Relaxed structures: P-3m1 Sc2C(0001) on P-3m1 Tm2O2S(0001)

4 cells of Sc2C(0001) on 3 of Tm2O2S(0001), with [2-1-10] along [1-100]; the film is strained by −3.4% and −3.4% in the plane and +0.7% along its normal. The learned potential PET-MAD placed the film on the substrate, for up to three pairs of terminations. DFT then relaxed up to 6 Å on each side of the interface, with the rest of the substrate held and the rest of the film rigid, and the same atoms of each slab alone.

The interface (12 C, 18 O, 9 S, 24 Sc and 18 Tm atoms), relaxed in r2SCAN+rVV10:
81
Lattice="0 6.418 0 -5.5582 -3.209 0 0 0 48" pbc="T T F"
O -1.853 -1.069 7.064
O -3.706 2.14 7.064
O -0.001 2.14 7.064
Tm -3.707 -2.139 7.685
Tm -1.854 1.07 7.685
Tm -0.002 4.279 7.685
S -3.707 0.001 9.584
S -0.001 0.001 9.584
S -1.854 3.21 9.584
Tm -1.855 -1.07 11.473
Tm -3.708 2.139 11.473
Tm -0.002 2.139 11.473
O -3.705 -2.139 12.093
O -1.853 1.07 12.093
O 0 4.279 12.093
O -1.853 -1.07 13.767
O -3.705 2.139 13.767
O 0 2.139 13.767
Tm -3.705 -2.139 14.331
Tm -1.853 1.07 14.331
Tm 0 4.279 14.331
S -3.705 0 16.167
S 0 0 16.167
S -1.853 3.209 16.167
Tm -1.853 -1.07 18.002
Tm -3.705 2.139 18.002
Tm 0 2.139 18.002
O -3.705 -2.139 18.567
O -1.853 1.07 18.567
O 0 4.279 18.567
O -5.557 -1.066 20.245
O -3.709 2.139 20.245
O -1.851 5.345 20.245
Tm -3.706 -2.139 20.801
Tm -1.853 1.07 20.797
Tm 0 4.279 20.807
S -3.683 0.003 22.654
S -0.014 0.02 22.654
S -1.861 3.184 22.653
Tm -5.532 -1.046 24.378
Tm -3.743 2.148 24.374
Tm -1.843 5.315 24.369
O -0.008 4.281 25.062
O -3.693 4.275 25.286
O -1.853 1.057 25.478
Sc -5.554 1.046 27.147
Sc -2.84 -0.518 27.214
Sc -0.006 0.978 27.21
Sc -2.71 2.672 27.215
C -3.69 1.058 28.423
C -0.921 2.63 28.424
C -0.945 5.862 28.414
C -3.704 4.254 28.462
Sc -4.635 -0.552 29.682
Sc -1.85 1.043 29.694
Sc -4.636 2.643 29.679
Sc -1.844 4.254 29.679
Sc -3.732 -2.108 32.733
Sc -0.953 -0.504 32.733
Sc -3.732 1.101 32.733
Sc -0.953 2.705 32.733
C -4.657 -0.506 33.992
C -1.878 1.098 33.992
C -4.657 2.703 33.992
C -1.878 4.307 33.992
Sc -2.805 -0.506 35.246
Sc -0.026 1.098 35.246
Sc -2.805 2.703 35.246
Sc -0.026 4.307 35.246
Sc -3.715 -2.115 38.286
Sc -0.936 -0.511 38.286
Sc -3.715 1.094 38.286
Sc -0.936 2.698 38.286
C -4.642 -0.513 39.57
C -1.863 1.091 39.57
C -4.642 2.696 39.57
C -1.863 4.3 39.57
Sc -2.789 -0.512 40.786
Sc -0.01 1.092 40.786
Sc -2.789 2.697 40.786
Sc -0.01 4.301 40.786

The strained slab of P-3m1 Sc2C(0001) alone (12 C and 24 Sc atoms), relaxed in r2SCAN+rVV10:
36
Lattice="0 6.418 0 -5.5582 -3.209 0 0 0 26.88" pbc="T T F"
Sc -5.383 -2.431 6.657
Sc -2.604 -0.827 6.657
Sc -5.383 0.778 6.657
Sc -2.604 2.382 6.657
C -3.529 0.776 7.82
C -0.75 2.381 7.82
C -3.529 3.985 7.82
C -0.75 5.59 7.82
Sc -4.45 -0.835 9.145
Sc -1.671 0.769 9.144
Sc -4.45 2.374 9.144
Sc -1.671 3.978 9.145
Sc -3.508 0.713 12.158
Sc -0.729 2.318 12.158
Sc -3.508 3.922 12.158
Sc -0.729 5.527 12.158
C -4.434 -0.894 13.417
C -1.654 0.711 13.417
C -4.434 2.315 13.417
C -1.654 3.92 13.417
Sc -5.361 -2.498 14.672
Sc -2.582 -0.894 14.672
Sc -5.361 0.711 14.672
Sc -2.582 2.315 14.672
Sc -3.491 0.707 17.711
Sc -0.712 2.311 17.711
Sc -3.491 3.915 17.711
Sc -0.712 5.52 17.711
C -4.418 -0.901 18.995
C -1.639 0.704 18.995
C -4.418 2.308 18.995
C -1.639 3.913 18.995
Sc -5.345 -2.504 20.212
Sc -2.566 -0.899 20.212
Sc -5.345 0.705 20.212
Sc -2.566 2.31 20.212
